Relaxed structures: Al0.1875Ga0.8125N/AlN on Al0.875Ga0.125N(10−10)

Each layer is strained to the substrate's lattice, and an alloy is one quasirandom cell.

Bulk Al0.1875Ga0.8125N, strained in its (10-10) plane (3 Al, 13 Ga and 16 N atoms), relaxed in r2SCAN+rVV10:
32
Lattice="9.992 0 0 0 6.224 0 0 -3.112 5.5683" pbc="T T T"
Ga 3.707 1.558 0.929
N 5.627 1.557 0.912
Ga 8.747 1.557 0.922
Ga 3.707 4.665 0.928
N 5.628 4.668 0.912
Ga 8.747 4.664 0.922
N 0.688 1.56 0.951
N 0.688 4.665 0.951
Al 1.228 0 1.859
N 3.087 0 1.873
Ga 6.226 0.001 1.86
N 8.147 -0.002 1.869
Al 1.241 3.112 1.862
N 3.108 3.112 1.918
Ga 6.216 3.113 1.868
N 8.137 3.11 1.872
N 0.666 0.001 3.657
Ga 3.717 0 3.7
N 5.638 0.001 3.691
Ga 8.733 -0.002 3.704
N 0.662 3.113 3.653
Al 3.714 3.112 3.704
N 5.582 3.113 3.692
Ga 8.736 3.11 3.702
Ga 1.237 -1.557 4.647
N 3.159 -1.589 4.639
Ga 6.214 -1.562 4.646
Ga 1.237 1.559 4.647
N 3.159 1.59 4.639
Ga 6.214 1.563 4.646
N 8.142 -1.56 4.66
N 8.142 1.557 4.66

Bulk AlN, strained in its (10-10) plane (AlN), relaxed in r2SCAN+rVV10:
{"group": "Cmc2_1", "cell": {"a": 3.112, "b": 5.36, "c": 4.996}, "sites": [["Al", "4a", 0, 0.3332, 0.2529], ["N", "4a", 0, 0.3327, 0.8721]]}

A superlattice of the two layers (38 Al, 26 Ga and 64 N atoms), relaxed in r2SCAN:
128
Lattice="9.992 0 0 0 6.224 0 0 0 21.8573" pbc="T T T"
N 0.707 1.56 0.933
Ga 3.716 1.562 0.928
N 5.648 1.557 0.876
Ga 8.756 1.559 0.915
N 0.707 4.664 0.933
Ga 3.716 4.662 0.928
N 5.648 4.667 0.876
Ga 8.756 4.665 0.915
Ga 6.233 0 1.843
Al 1.236 0 1.853
N 3.1 0 1.87
N 8.159 0 1.865
Al 1.248 3.112 1.859
N 3.119 3.112 1.924
Ga 6.222 3.112 1.854
N 8.148 3.112 1.87
N 0.672 3.112 3.65
N 0.678 0 3.652
Ga 3.726 0 3.698
N 5.648 0 3.679
Ga 8.745 0 3.703
Al 3.726 3.112 3.706
N 5.593 3.112 3.683
Ga 8.746 3.112 3.702
Ga 1.248 1.558 4.64
N 3.171 1.59 4.64
Ga 6.223 1.562 4.639
N 3.171 4.634 4.64
Ga 1.248 4.666 4.64
Ga 6.223 4.662 4.639
N 8.152 1.558 4.661
N 8.152 4.666 4.661
N 0.698 1.553 6.512
Ga 3.716 1.554 6.5
N 5.637 1.556 6.478
Ga 8.756 1.554 6.495
N 0.698 4.671 6.512
Ga 3.716 4.67 6.5
N 5.637 4.668 6.478
Ga 8.756 4.67 6.495
Al 1.249 0 7.422
Ga 6.224 0 7.437
N 8.146 0 7.448
Al 1.237 3.112 7.42
N 3.097 3.112 7.447
Ga 6.236 3.112 7.428
N 8.157 3.112 7.446
N 3.116 0 7.489
N 0.673 0 9.209
N 0.678 3.112 9.215
Al 3.72 0 9.276
N 5.591 0 9.262
Ga 8.742 0 9.282
Ga 3.722 3.112 9.277
N 5.648 3.112 9.262
Ga 8.74 3.112 9.286
N 3.181 1.519 10.235
Ga 6.221 1.549 10.221
Ga 1.247 1.553 10.202
Ga 1.247 4.671 10.202
N 3.181 4.705 10.235
Ga 6.221 4.675 10.221
N 8.156 1.553 10.257
N 8.156 4.671 10.257
Al 3.725 1.552 12.031
Al 8.722 1.555 12.04
Al 3.725 4.672 12.031
Al 8.722 4.669 12.04
N 0.621 1.555 12.052
N 5.614 1.556 12.071
N 0.621 4.669 12.052
N 5.614 4.669 12.071
Al 1.227 0 12.927
N 3.122 0 12.922
Al 6.223 0 12.937
N 8.121 0 12.924
Al 1.228 3.112 12.925
N 3.123 3.112 12.912
Al 6.223 3.112 12.934
N 8.121 3.112 12.923
N 0.628 0 14.717
Al 3.721 0 14.711
N 5.624 0 14.723
Al 8.719 0 14.713
N 0.629 3.112 14.716
Al 3.721 3.112 14.706
N 5.623 3.112 14.721
Al 8.719 3.112 14.712
Al 1.225 1.556 15.607
N 3.126 1.557 15.599
Al 6.22 1.556 15.607
N 8.123 1.556 15.601
Al 1.225 4.668 15.607
N 3.126 4.667 15.599
Al 6.22 4.668 15.607
N 8.123 4.668 15.601
N 0.629 1.556 17.4
Al 3.722 1.556 17.389
N 5.624 1.556 17.395
Al 8.72 1.556 17.39
N 0.629 4.668 17.4
Al 3.722 4.668 17.389
N 5.624 4.668 17.395
Al 8.72 4.668 17.39
Al 1.225 0 18.292
N 3.126 0 18.278
Al 6.22 0 18.283
N 8.123 0 18.277
Al 1.225 3.112 18.291
N 3.126 3.112 18.276
Al 6.221 3.112 18.282
N 8.123 3.112 18.276
N 0.627 0 20.088
Al 3.726 0 20.066
N 5.624 0 20.072
Al 8.723 0 20.063
N 0.626 3.112 20.086
Al 3.727 3.112 20.062
N 5.624 3.112 20.071
Al 8.723 3.112 20.062
N 3.116 1.559 20.93
N 8.118 1.556 20.932
N 3.116 4.665 20.93
N 8.118 4.668 20.932
Al 1.229 1.557 20.976
Al 6.224 1.557 20.955
Al 1.229 4.667 20.976
Al 6.224 4.667 20.955
